Relaxed crystal structures

La6Au2C (P21/c), relaxed in r2SCAN:
{"group": "P2_1/c", "cell": {"a": 6.944, "b": 7.517, "c": 12.446, "beta": 123.09}, "sites": [["La", "4e", 0.1197, 0.0284, 0.2378], ["La", "4e", 0.231, 0.7018, 0.0547], ["La", "4e", 0.3618, 0.1808, 0.0568], ["Au", "4e", 0.2992, 0.0913, 0.7496], ["C", "2a", 0, 0, 0]]}

RbAuTe (Pmma), relaxed in r2SCAN:
{"group": "Pmma", "cell": {"a": 5.911, "b": 5.13, "c": 7.337}, "sites": [["Rb", "2e", 0.25, 0, 0.2894], ["Au", "2b", 0, 0.5, 0], ["Te", "2f", 0.25, 0.5, 0.7044]]}

RbAuTe (Pmma), relaxed in r2SCANh:
{"group": "Pmma", "cell": {"a": 5.946, "b": 5.119, "c": 7.31}, "sites": [["Rb", "2e", 0.25, 0, 0.2915], ["Au", "2b", 0, 0.5, 0], ["Te", "2f", 0.25, 0.5, 0.7053]]}

ScAuSn (F-43m), relaxed in r2SCAN:
{"group": "F-43m", "cell": {"a": 6.544}, "sites": [["Sc", "4a", 0, 0, 0], ["Sn", "4c", 0.25, 0.25, 0.25], ["Au", "4b", 0.5, 0.5, 0.5]]}

Ag3AuTe2 (I4132), relaxed in r2SCAN:
{"group": "I4_132", "cell": {"a": 10.461}, "sites": [["Ag", "24f", 0.3574, 0, 0.25], ["Au", "8a", 0.125, 0.125, 0.125], ["Te", "16e", 0.2705, 0.2705, 0.2705]]}
